Relaxed structures from a DFT study of N on O's site in amorphous In-Ga-Zn oxide (In:Ga:Zn = 4:1:1)

They can include metastable forms and reference structures, such as a clean host or a free molecule. Learned potentials proposed many of the starting structures, and made any amorphous part.

A periodic cell (Ga12In48NO101Zn12, charge +1), relaxed in r2SCAN:
174
Lattice="13.1745 0 0 0 13.1745 0 0 0 13.1745" pbc="T T T"
O 7.014 9.449 0.115
In 7.756 0.309 0.201
In 10.275 3.733 0.284
Zn 3.619 8.68 0.318
In 5.636 11.046 0.327
O 1.211 12.71 0.419
Ga 2.901 0.184 0.517
Ga 10.942 7.159 0.504
O 7.783 6.531 0.613
O 12.75 7.196 0.711
O 1.411 3.421 0.811
O 4.881 7.149 0.849
Ga 6.594 7.897 0.917
Ga 10.716 10.657 0.856
O 6.23 1.767 1.122
O 12.628 10.349 1.124
Zn 12.991 2.439 1.227
In 0.518 5.38 1.244
O 2.099 9.703 1.258
O 8.957 1.607 1.395
O 4.06 12.209 1.401
O 11.223 12.418 1.408
O 3.513 1.639 1.476
O 3.873 4.706 1.565
O 6.956 12.231 1.736
O 11.98 4.201 1.76
O 4.765 9.726 1.872
O 9.233 4.255 2.054
In 0.441 8.619 2.098
In 0.041 12.317 2.097
Zn 5.367 0.332 2.215
In 7.537 3.009 2.165
Ga 2.921 3.215 2.161
O 10.191 7.202 2.18
O 9.665 10.146 2.322
O 1.572 6.723 2.384
Ga 3.223 10.809 2.394
In 10.467 0.764 2.507
O 12.792 1.155 2.64
In 5.14 5.946 2.626
In 8.428 6.24 2.651
O 6.786 7.708 2.785
Zn 8.258 11.397 2.935
O 6.82 4.887 3.19
O 1.802 11.952 3.159
Ga 10.309 8.708 3.281
O 1.636 3.316 3.516
O 12.102 8.751 3.534
In 10.794 4.202 3.581
In 5.561 9.223 3.734
O 4.248 3.318 3.843
O 4.222 7.441 3.804
Ga 2.33 7.126 3.954
O 9.407 12.674 3.999
O 4.865 0.418 4.09
N 10.459 2.086 4.172
O 7.181 2.387 4.154
O 1.556 8.766 4.165
O 3.985 10.831 4.242
O 6.986 10.726 4.338
In 0.043 2.283 4.406
O 9.382 5.492 4.519
Ga 5.402 2.14 4.63
O 9.22 8.317 4.686
O 12.489 4.23 4.774
In 2.723 12.843 4.803
O 11.467 1.33 5.039
In 8.761 1.35 5.242
In 2.745 3.903 5.162
O 2.706 5.926 5.26
Zn 12.736 8.66 5.322
Zn 2.504 9.924 5.339
In 7.657 4.637 5.366
In 5.77 12.087 5.482
In 10.709 12.113 5.552
O 1.369 1.167 5.661
O 6.072 8.431 5.741
In 4.682 6.781 5.78
In 7.981 9.503 5.861
O 11.999 10.581 5.88
O 5.813 5.144 6.133
Zn 9.752 6.988 6.118
O 7.173 0.32 6.247
O 1.715 11.571 6.219
Zn 12.235 5.31 6.274
O 5.234 2.434 6.446
O 11.713 7.239 6.378
O 4.108 13.03 6.502
O 8.387 3.046 6.568
O 9.27 10.976 6.622
O 9.82 0.365 6.898
O 0.956 8.695 6.872
O 3.719 9.832 6.919
O 2.606 3.572 7.155
O 8.419 5.805 7.161
O 6.579 10.861 7.232
Ga 0.61 0.748 7.335
In 0.213 10.63 7.449
O 0.605 5.543 7.522
O 3.684 7.234 7.479
O 9.023 8.478 7.498
In 3.608 1.809 7.569
In 6.868 2.079 7.672
In 5.516 9.099 7.758
In 3.195 11.726 7.825
In 8.116 12.35 7.84
O 12.687 2.097 7.911
O 11.288 4.785 7.939
Zn 6.261 5.41 8.023
Ga 2.566 8.648 8.035
O 12.705 12.559 8.102
In 12.904 7.388 8.212
In 9.329 4.264 8.252
In 2.623 5.494 8.281
In 10.201 10.03 8.306
O 2.111 0.51 8.372
In 10.948 1.001 8.486
O 6.429 7.344 8.59
In 13.038 3.975 8.808
O 12.137 9.437 8.769
O 1.944 10.303 8.849
O 6.961 3.73 9.024
O 7.123 0.584 9.116
O 9.581 2.416 9.194
O 4.546 5.317 9.185
O 1.728 7.393 9.188
In 8.479 7.402 9.175
O 9.707 11.914 9.229
O 4.243 1.871 9.542
O 4.398 9.014 9.54
O 4.111 12.172 9.692
O 1.635 4.445 9.859
O 9.245 5.629 10.012
Zn 13.024 12.227 10.094
O 9.745 9.039 10.186
O 12.365 6.994 10.339
O 11.692 0.572 10.436
In 5.182 3.698 10.366
In 5.207 7.197 10.371
In 2.524 0.618 10.47
In 5.573 0.259 10.578
In 3.206 10.437 10.584
In 8.208 2.304 10.73
O 12.085 3.787 10.718
Zn 11.108 5.53 10.77
In 11.834 9.024 10.96
O 1.565 11.945 10.965
O 7.497 7.681 11.095
In 1.356 7.14 11.207
In 10.206 12.329 11.242
O 0.962 1.824 11.26
O 6.223 2.13 11.43
Ga 12.275 2.062 11.357
O 12.008 11.13 11.384
O 5.852 5.466 11.573
O 0.752 9.078 11.597
O 3.505 7.37 11.723
O 9 0.717 11.775
In 1.726 3.674 11.79
In 8.009 5.693 11.895
O 3.816 3.63 12.045
In 8.647 9.267 12.016
O 3.786 0.638 12.126
O 6.46 12.359 12.106
O 8.559 3.706 12.251
O 3.974 10.263 12.421
O 1.634 5.631 12.584
O 10.415 5.743 12.63
In 0.817 10.822 12.688
In 3.986 5.613 12.819
O 9.385 11.161 12.763
O 10.6 8.798 12.852
Zn 4.827 2.209 13.007
O 11.62 2.17 13.053

A periodic cell (Ga12In48NO101Zn12, charge +1), relaxed in HSE06:
174
Lattice="13.1745 0 0 0 13.1745 0 0 0 13.1745" pbc="T T T"
O 7.034 9.44 0.116
In 7.747 0.292 0.208
In 10.295 3.789 0.267
Zn 3.624 8.689 0.338
In 5.648 11.03 0.323
O 1.227 12.695 0.418
Ga 2.914 0.177 0.508
Ga 10.947 7.182 0.509
O 7.744 6.488 0.608
O 12.745 7.209 0.741
O 1.407 3.453 0.813
O 4.888 7.147 0.848
Ga 6.602 7.893 0.917
Ga 10.729 10.679 0.878
O 6.233 1.758 1.118
O 12.641 10.371 1.123
Zn 12.976 2.474 1.231
In 0.518 5.401 1.233
O 2.112 9.693 1.292
O 8.932 1.538 1.433
O 3.504 1.65 1.445
O 4.065 12.202 1.392
O 11.245 12.423 1.46
O 3.882 4.713 1.572
O 6.959 12.207 1.73
O 11.974 4.237 1.757
O 4.791 9.731 1.871
O 9.232 4.212 2.033
Ga 2.919 3.217 2.15
In 0.443 8.63 2.104
In 0.065 12.348 2.097
Zn 5.381 0.308 2.217
In 7.546 2.967 2.18
O 10.135 7.229 2.154
O 9.675 10.158 2.332
O 1.578 6.73 2.368
Ga 3.23 10.809 2.397
In 10.461 0.756 2.537
O 12.797 1.179 2.637
In 5.164 5.947 2.617
In 8.424 6.192 2.615
O 6.793 7.692 2.782
Zn 8.257 11.399 2.956
O 6.821 4.862 3.183
O 1.812 11.976 3.16
Ga 10.296 8.705 3.28
O 1.665 3.295 3.53
O 12.091 8.726 3.518
In 10.788 4.172 3.578
In 5.567 9.215 3.732
O 4.268 3.28 3.843
O 4.237 7.428 3.801
Ga 2.34 7.117 3.934
O 9.419 12.668 4.032
O 4.884 0.388 4.098
O 7.189 2.337 4.145
N 10.465 2.076 4.188
O 1.539 8.731 4.196
O 3.965 10.792 4.231
In 0.06 2.285 4.407
O 6.973 10.721 4.358
O 9.378 5.479 4.474
Ga 5.418 2.11 4.637
O 9.242 8.354 4.721
O 12.483 4.22 4.757
In 2.721 12.82 4.818
O 11.471 1.363 5.03
In 2.793 3.901 5.144
O 2.725 5.913 5.229
In 8.771 1.351 5.255
Zn 12.737 8.662 5.312
In 7.673 4.668 5.375
Zn 2.505 9.903 5.353
In 5.788 12.094 5.503
In 10.698 12.094 5.579
O 1.355 1.137 5.653
O 6.062 8.436 5.749
In 4.672 6.791 5.782
In 7.974 9.509 5.879
O 12.035 10.613 5.852
O 5.825 5.172 6.119
Zn 9.761 7.017 6.133
O 1.727 11.557 6.233
O 7.2 0.309 6.26
Zn 12.246 5.307 6.263
O 11.725 7.239 6.391
O 5.25 2.396 6.455
O 4.107 13.009 6.498
O 8.374 3.055 6.554
O 9.273 10.968 6.651
O 9.845 0.36 6.918
O 0.961 8.705 6.905
O 3.723 9.824 6.941
O 2.642 3.571 7.125
O 8.445 5.81 7.128
O 6.584 10.853 7.243
Ga 0.621 0.734 7.333
In 0.211 10.628 7.446
O 0.594 5.548 7.539
O 3.657 7.213 7.471
O 8.991 8.488 7.532
In 3.62 1.813 7.578
In 6.888 2.086 7.679
In 5.518 9.101 7.763
In 3.193 11.719 7.828
O 12.712 2.09 7.917
O 11.282 4.713 7.894
In 8.115 12.349 7.856
Zn 6.226 5.409 8.021
Ga 2.58 8.648 8.068
O 12.723 12.553 8.1
In 9.321 4.284 8.244
In 12.919 7.405 8.21
In 2.603 5.479 8.28
In 10.176 10.022 8.34
O 2.126 0.518 8.368
In 10.953 1.079 8.469
O 6.416 7.343 8.612
In 13.029 3.975 8.8
O 12.119 9.454 8.759
O 1.956 10.308 8.868
O 6.924 3.745 9.003
O 7.096 0.578 9.102
O 9.516 2.42 9.164
O 4.515 5.315 9.191
O 1.732 7.382 9.205
In 8.46 7.419 9.204
O 9.638 11.865 9.264
O 4.228 1.877 9.55
O 4.373 9.001 9.528
O 4.122 12.178 9.683
O 1.637 4.38 9.828
O 9.237 5.642 9.989
Zn 13.014 12.245 10.077
O 9.752 9.03 10.205
O 12.36 7.015 10.315
In 5.151 7.175 10.348
O 11.661 0.6 10.415
In 5.172 3.7 10.36
In 2.514 0.633 10.466
In 5.571 0.269 10.578
In 3.232 10.467 10.585
O 12.049 3.786 10.677
In 8.215 2.306 10.752
Zn 11.102 5.552 10.76
In 11.827 9.034 10.951
O 1.563 11.962 10.959
O 7.529 7.683 11.117
In 1.353 7.17 11.216
In 10.192 12.337 11.229
O 0.956 1.838 11.271
Ga 12.27 2.079 11.347
O 6.225 2.145 11.409
O 12.003 11.149 11.366
O 5.84 5.48 11.551
O 0.716 9.082 11.623
O 3.495 7.349 11.731
O 8.978 0.706 11.778
In 1.736 3.683 11.781
In 7.985 5.698 11.881
O 3.817 3.649 12.044
In 8.672 9.269 12.034
O 3.776 0.641 12.108
O 6.435 12.375 12.118
O 8.594 3.733 12.22
O 4.003 10.242 12.405
O 1.595 5.632 12.551
O 10.432 5.771 12.626
In 0.77 10.85 12.66
In 3.993 5.615 12.829
O 10.616 8.809 12.849
O 9.417 11.166 12.762
Zn 4.825 2.205 13.003
O 11.616 2.221 13.037

A periodic cell (Ga12In48NO101Zn12, net moment 1 μB), relaxed in r2SCAN:
174
Lattice="13.1745 0 0 0 13.1745 0 0 0 13.1745" pbc="T T T"
O 6.99 9.473 0.064
In 7.744 0.338 0.19
In 10.245 3.743 0.249
Zn 3.61 8.691 0.31
In 5.635 11.071 0.323
O 1.191 12.719 0.437
Ga 2.882 0.206 0.483
Ga 10.936 7.16 0.498
O 7.811 6.624 0.564
O 12.744 7.235 0.723
O 1.369 3.439 0.8
O 4.872 7.152 0.844
Ga 10.709 10.682 0.836
Ga 6.57 7.937 0.897
O 6.225 1.8 1.121
O 12.616 10.361 1.15
In 0.539 5.423 1.218
Zn 12.958 2.516 1.346
O 2.092 9.714 1.263
O 8.957 1.636 1.378
O 3.479 1.668 1.446
O 4.051 12.238 1.385
O 11.213 12.446 1.377
O 3.808 4.722 1.56
O 6.984 12.261 1.743
O 11.975 4.299 1.756
O 4.77 9.747 1.859
O 9.178 4.348 1.961
In 0.426 8.645 2.137
In 0.02 12.334 2.114
Zn 5.372 0.35 2.202
In 7.55 3.03 2.187
Ga 2.861 3.219 2.19
O 10.214 7.213 2.196
O 9.659 10.175 2.307
O 1.543 6.749 2.41
Ga 3.215 10.832 2.38
In 10.463 0.786 2.51
In 5.089 5.947 2.616
In 8.393 6.298 2.615
O 12.685 1.166 2.706
O 6.777 7.755 2.759
Zn 8.302 11.459 2.972
O 6.79 4.923 3.167
O 1.793 11.98 3.161
Ga 10.303 8.743 3.276
O 1.473 3.299 3.477
In 10.791 4.347 3.508
O 12.089 8.837 3.587
In 5.551 9.248 3.734
O 4.131 3.303 3.841
O 4.214 7.46 3.801
N 10.174 2.35 3.935
Ga 2.323 7.138 3.975
O 9.536 12.71 4.044
O 4.888 0.428 4.075
O 7.144 2.439 4.18
O 1.544 8.776 4.173
O 3.956 10.835 4.214
O 6.988 10.763 4.325
In 13.16 2.089 4.543
O 9.357 5.558 4.482
Ga 5.35 2.178 4.611
O 9.207 8.357 4.673
In 2.775 12.878 4.779
O 12.315 3.968 4.922
In 2.571 3.825 5.16
O 2.722 5.872 5.204
In 8.811 1.38 5.258
In 7.68 4.621 5.342
Zn 2.468 9.97 5.324
Zn 12.666 8.624 5.393
In 5.811 12.116 5.496
O 12.527 0.334 5.561
In 10.876 12.139 5.641
O 1.805 1.411 5.677
O 6.071 8.434 5.718
In 4.69 6.737 5.752
In 7.986 9.552 5.861
O 5.852 5.133 6.133
Zn 9.733 7.007 6.093
O 7.213 0.348 6.245
O 11.804 10.353 6.205
O 1.648 11.626 6.224
Zn 12.199 5.204 6.337
O 5.157 2.398 6.428
O 11.703 7.135 6.372
O 4.148 12.962 6.496
O 8.369 3.049 6.588
O 9.252 11.065 6.584
O 9.899 0.456 6.875
O 0.957 8.651 6.881
O 3.688 9.834 6.895
Ga 0.498 0.542 7.104
O 2.651 3.667 7.178
O 8.449 5.799 7.151
O 6.595 10.862 7.228
O 3.698 7.228 7.444
In 3.45 1.783 7.471
O 0.599 5.499 7.529
O 9.061 8.506 7.458
In 0.236 10.569 7.535
In 6.79 2.086 7.64
In 5.505 9.103 7.722
In 3.17 11.726 7.817
In 8.158 12.392 7.838
O 12.766 2.023 7.888
O 11.31 4.735 8.043
Zn 6.299 5.429 8.018
Ga 2.573 8.623 8.013
In 12.904 7.323 8.231
In 10.307 10.053 8.182
O 12.668 12.445 8.219
O 2.014 0.431 8.298
In 9.323 4.25 8.267
In 2.642 5.496 8.286
In 11.011 1.002 8.514
O 6.457 7.365 8.56
In 13.096 3.878 8.818
O 12.167 9.335 8.834
O 1.963 10.266 8.858
O 6.954 3.72 9.015
O 7.118 0.607 9.108
O 9.621 2.414 9.218
O 4.576 5.352 9.185
O 1.751 7.365 9.18
In 8.51 7.45 9.152
O 9.755 11.927 9.191
O 4.192 1.861 9.459
O 4.413 9.016 9.521
O 4.096 12.166 9.681
O 1.669 4.421 9.865
O 9.25 5.661 9.998
O 9.739 9.081 10.146
Zn 13.025 12.214 10.137
In 5.143 3.69 10.328
In 2.492 0.615 10.397
O 12.39 6.964 10.371
In 5.24 7.212 10.361
O 11.69 0.575 10.496
In 5.534 0.275 10.554
In 3.214 10.429 10.585
In 8.178 2.286 10.685
Zn 11.125 5.493 10.74
O 12.144 3.771 10.76
In 11.823 9.009 10.965
O 1.578 11.93 10.987
O 7.485 7.694 11.06
In 1.365 7.153 11.201
In 10.196 12.322 11.22
O 0.968 1.803 11.28
Ga 12.286 2.048 11.423
O 6.187 2.139 11.401
O 12.002 11.117 11.431
O 5.854 5.467 11.573
O 0.754 9.079 11.609
O 3.519 7.39 11.714
O 8.983 0.716 11.758
In 1.711 3.667 11.799
In 8.009 5.708 11.872
O 3.808 3.64 12.029
In 8.642 9.27 11.986
O 3.75 0.66 12.085
O 6.427 12.402 12.108
O 8.555 3.712 12.187
O 3.977 10.273 12.423
O 1.653 5.645 12.575
O 10.421 5.749 12.61
In 0.806 10.823 12.703
O 9.371 11.164 12.744
In 3.988 5.618 12.8
O 10.583 8.795 12.843
Zn 4.808 2.22 12.999
O 11.627 2.198 13.119

A periodic cell (Ga12In48NO101Zn12, net moment 1 μB), relaxed in HSE06:
174
Lattice="13.1745 0 0 0 13.1745 0 0 0 13.1745" pbc="T T T"
O 7.012 9.464 0.065
In 7.738 0.318 0.199
In 10.262 3.795 0.233
Zn 3.617 8.698 0.323
In 5.646 11.055 0.317
O 1.209 12.703 0.433
Ga 2.896 0.198 0.472
Ga 10.939 7.179 0.502
O 7.781 6.581 0.554
O 1.364 3.47 0.803
O 4.883 7.15 0.839
O 12.736 7.244 0.753
Ga 6.583 7.93 0.894
Ga 10.723 10.704 0.855
O 6.228 1.786 1.119
O 12.628 10.38 1.147
In 0.539 5.443 1.206
O 2.102 9.71 1.285
O 8.932 1.56 1.423
O 3.467 1.679 1.411
Zn 12.945 2.548 1.352
O 4.057 12.231 1.374
O 11.237 12.451 1.422
O 3.823 4.728 1.563
O 6.987 12.232 1.737
O 11.973 4.332 1.767
O 9.181 4.299 1.949
O 4.793 9.75 1.856
In 0.429 8.654 2.139
In 0.045 12.362 2.109
Zn 5.392 0.318 2.206
In 7.561 2.986 2.201
Ga 2.868 3.221 2.178
O 10.159 7.239 2.168
O 9.675 10.188 2.318
O 1.56 6.76 2.381
Ga 3.222 10.832 2.379
In 10.462 0.774 2.542
In 5.116 5.949 2.602
In 8.389 6.248 2.58
O 12.687 1.186 2.711
O 6.788 7.737 2.752
Zn 8.305 11.459 2.993
O 6.794 4.899 3.154
O 1.803 12.007 3.16
Ga 10.292 8.739 3.275
O 1.505 3.28 3.489
In 10.791 4.317 3.513
O 12.082 8.799 3.569
In 5.562 9.24 3.728
O 4.149 3.268 3.835
O 4.234 7.447 3.792
Ga 2.338 7.134 3.945
N 10.16 2.337 3.952
O 4.902 0.399 4.082
O 9.548 12.71 4.081
O 7.148 2.401 4.176
O 1.531 8.747 4.192
O 3.939 10.796 4.199
O 6.979 10.76 4.344
O 9.354 5.545 4.442
In 0.016 2.089 4.546
Ga 5.361 2.149 4.617
O 9.227 8.388 4.704
In 2.779 12.857 4.793
O 12.32 3.953 4.91
In 2.618 3.834 5.139
O 2.738 5.87 5.169
In 8.809 1.377 5.281
Zn 2.47 9.95 5.333
In 7.693 4.646 5.352
Zn 12.661 8.632 5.386
In 5.827 12.117 5.519
O 12.516 0.362 5.575
O 1.807 1.382 5.686
O 6.062 8.444 5.722
In 10.884 12.15 5.675
In 4.68 6.752 5.751
In 7.989 9.563 5.877
O 5.86 5.163 6.115
Zn 9.743 7.029 6.106
O 11.83 10.375 6.184
O 1.655 11.609 6.228
O 7.227 0.337 6.263
Zn 12.208 5.198 6.332
O 5.161 2.359 6.435
O 11.713 7.135 6.386
O 4.148 12.932 6.49
O 8.349 3.054 6.58
O 9.264 11.064 6.611
O 9.903 0.46 6.907
O 0.96 8.661 6.909
O 3.69 9.828 6.915
Ga 0.497 0.545 7.108
O 2.679 3.676 7.146
O 8.47 5.798 7.118
O 6.606 10.851 7.236
O 3.671 7.21 7.433
In 3.443 1.789 7.472
O 9.039 8.516 7.486
In 0.234 10.57 7.537
In 6.796 2.088 7.647
O 0.586 5.504 7.553
In 5.507 9.105 7.724
In 3.16 11.723 7.817
O 12.785 2.024 7.915
In 8.161 12.391 7.856
O 11.296 4.669 8.002
Zn 6.257 5.427 8.014
Ga 2.582 8.623 8.035
In 12.917 7.342 8.227
In 10.287 10.05 8.211
O 12.679 12.445 8.212
O 2.024 0.434 8.297
In 9.309 4.268 8.261
In 2.623 5.484 8.288
In 11.011 1.08 8.509
O 6.446 7.363 8.57
In 13.082 3.888 8.822
O 12.15 9.352 8.827
O 1.972 10.27 8.874
O 6.915 3.731 8.994
O 7.095 0.601 9.098
O 9.564 2.425 9.202
O 4.547 5.353 9.192
O 1.755 7.358 9.194
In 8.49 7.468 9.173
O 9.703 11.881 9.223
O 4.172 1.867 9.46
O 4.406 9.008 9.514
O 4.107 12.173 9.668
O 1.671 4.366 9.843
O 9.237 5.676 9.98
Zn 13.017 12.233 10.126
O 9.739 9.071 10.161
In 5.127 3.692 10.318
O 12.386 6.982 10.346
In 2.485 0.628 10.393
In 5.212 7.203 10.35
O 11.663 0.601 10.481
In 5.532 0.283 10.553
In 3.245 10.459 10.579
In 8.179 2.286 10.709
O 12.111 3.773 10.731
Zn 11.117 5.518 10.734
In 11.816 9.017 10.956
O 1.58 11.942 10.98
O 7.492 7.698 11.071
In 1.365 7.179 11.204
In 10.188 12.329 11.212
O 0.963 1.817 11.291
Ga 12.282 2.065 11.417
O 6.183 2.152 11.379
O 11.999 11.134 11.414
O 5.841 5.477 11.553
O 0.715 9.075 11.636
O 3.514 7.375 11.719
O 8.958 0.702 11.76
In 1.721 3.674 11.795
In 7.981 5.708 11.851
O 3.809 3.657 12.028
In 8.661 9.271 11.996
O 3.744 0.661 12.067
O 6.405 12.416 12.119
O 8.583 3.735 12.162
O 4.003 10.255 12.405
O 1.624 5.649 12.545
O 10.441 5.771 12.607
In 0.772 10.84 12.679
O 9.403 11.165 12.743
In 3.991 5.622 12.804
O 10.593 8.799 12.832
Zn 4.808 2.216 12.996
O 11.622 2.246 13.107

A periodic cell (Ga12In48NO101Zn12, charge -1), relaxed in r2SCAN:
174
Lattice="13.1745 0 0 0 13.1745 0 0 0 13.1745" pbc="T T T"
O 7.073 9.466 0.112
In 7.753 0.339 0.205
In 10.265 3.702 0.288
Zn 3.612 8.69 0.335
In 5.666 11.049 0.329
Ga 2.883 0.238 0.463
Ga 11.003 7.089 0.511
O 1.186 12.759 0.465
O 1.366 3.319 0.599
O 7.737 6.477 0.597
O 12.785 7.112 0.836
O 4.884 7.179 0.793
Ga 6.611 7.902 0.86
Ga 10.748 10.758 0.929
O 6.24 1.798 1.094
O 2.102 9.777 1.226
O 12.621 10.384 1.194
O 4.051 12.24 1.344
O 8.965 1.62 1.407
Zn 13.02 2.5 1.402
In 0.699 5.309 1.37
O 3.513 1.672 1.45
O 4.136 4.597 1.46
O 11.247 12.499 1.486
O 6.972 12.254 1.743
O 11.978 4.27 1.782
O 4.774 9.746 1.862
O 9.198 4.291 2.01
In 0.453 8.643 2.111
Zn 5.345 0.373 2.182
In 7.542 3.011 2.206
Ga 3.002 3.276 2.176
O 1.793 6.891 2.218
O 10.17 7.237 2.155
In 0.059 12.419 2.187
O 9.693 10.193 2.365
Ga 3.242 10.851 2.38
In 10.479 0.864 2.588
In 5.176 6.001 2.561
In 8.429 6.245 2.632
O 6.786 7.724 2.737
O 12.789 1.221 2.824
O 1.53 4 3.008
Zn 8.278 11.457 2.98
O 6.815 4.916 3.228
O 1.828 11.957 3.187
Ga 10.312 8.714 3.283
In 10.847 4.233 3.549
O 12.103 8.762 3.595
In 5.549 9.216 3.738
O 4.248 7.423 3.801
O 3.865 3.185 3.944
Ga 2.348 7.162 3.904
O 9.474 12.711 4.038
O 4.863 0.434 4.054
N 10.459 2.26 4.201
O 7.079 2.422 4.183
O 1.555 8.797 4.151
O 3.993 10.815 4.217
O 6.984 10.723 4.327
O 9.432 5.496 4.504
Ga 5.253 2.211 4.622
O 9.202 8.307 4.672
In 2.736 12.977 4.755
In 12.501 1.935 4.888
O 12.754 4.032 4.924
In 2.005 3.896 5.021
O 2.609 5.907 5.177
In 8.818 1.386 5.255
In 7.687 4.598 5.338
Zn 2.469 10.006 5.302
Zn 12.668 8.59 5.41
In 5.775 12.105 5.46
O 1.639 1.428 5.594
In 10.769 12.011 5.61
O 12.518 13.155 5.552
In 4.609 6.624 5.732
O 6.058 8.361 5.716
In 7.949 9.478 5.864
O 5.862 5.11 6.136
Zn 9.729 6.966 6.109
O 7.196 0.318 6.232
Zn 12.213 5.236 6.298
O 11.743 10.26 6.274
O 1.62 11.67 6.26
O 5.135 2.396 6.444
O 11.689 7.126 6.41
O 4.108 12.98 6.452
O 8.333 3.014 6.586
O 9.192 10.989 6.592
O 9.875 0.378 6.865
O 0.958 8.636 6.896
O 3.659 9.835 6.882
Ga 0.538 0.372 7.037
O 2.506 3.704 7.019
O 8.433 5.757 7.147
O 6.545 10.835 7.215
In 3.363 1.878 7.399
O 3.693 7.216 7.434
O 9.056 8.456 7.476
O 12.705 1.931 7.629
In 6.755 2.039 7.635
O 0.55 5.51 7.574
In 0.226 10.535 7.552
In 5.476 9.053 7.682
In 3.19 11.734 7.805
In 8.13 12.355 7.822
O 11.29 4.527 7.863
Zn 6.339 5.423 8.001
Ga 2.585 8.619 8.043
In 2.609 5.465 8.242
In 10.312 10.008 8.184
O 2.024 0.447 8.264
In 9.311 4.191 8.254
In 12.919 7.327 8.274
O 12.697 12.398 8.273
In 11.011 0.914 8.488
O 6.472 7.357 8.596
In 13.079 3.762 8.709
O 12.18 9.306 8.875
O 1.963 10.277 8.866
O 6.971 3.693 9
O 7.112 0.566 9.104
O 4.558 5.316 9.121
O 9.619 2.343 9.193
O 1.762 7.347 9.209
In 8.528 7.437 9.199
O 9.756 11.898 9.179
O 4.196 1.862 9.382
O 4.355 8.986 9.469
O 4.103 12.158 9.678
O 1.673 4.273 9.755
O 9.298 5.622 9.974
O 9.756 9.09 10.154
Zn 13.068 12.22 10.179
In 5.145 3.664 10.275
In 5.186 7.167 10.309
In 2.521 0.618 10.355
O 12.404 6.936 10.409
O 11.684 0.558 10.483
In 5.545 0.255 10.559
In 3.217 10.423 10.593
In 8.198 2.247 10.679
O 12.128 3.719 10.658
Zn 11.155 5.448 10.775
In 11.848 8.998 10.997
O 1.622 11.924 11.032
O 7.566 7.658 11.12
O 0.951 1.765 11.152
In 1.377 7.147 11.248
In 10.211 12.29 11.212
Ga 12.292 2.031 11.417
O 6.197 2.123 11.373
O 5.869 5.454 11.504
O 12.033 11.117 11.452
In 1.7 3.646 11.725
O 3.531 7.366 11.677
O 0.765 9.071 11.669
O 8.991 0.674 11.765
In 8.026 5.657 11.868
O 3.814 3.628 11.957
In 8.72 9.237 12.028
O 3.758 0.679 12.064
O 6.448 12.387 12.112
O 8.588 3.667 12.183
O 4.081 10.198 12.381
O 1.705 5.618 12.588
O 10.428 5.696 12.625
In 0.809 10.845 12.746
In 4.015 5.597 12.761
O 10.646 8.705 12.825
O 9.451 11.14 12.786
Zn 4.821 2.255 12.977
O 11.665 2.188 13.121
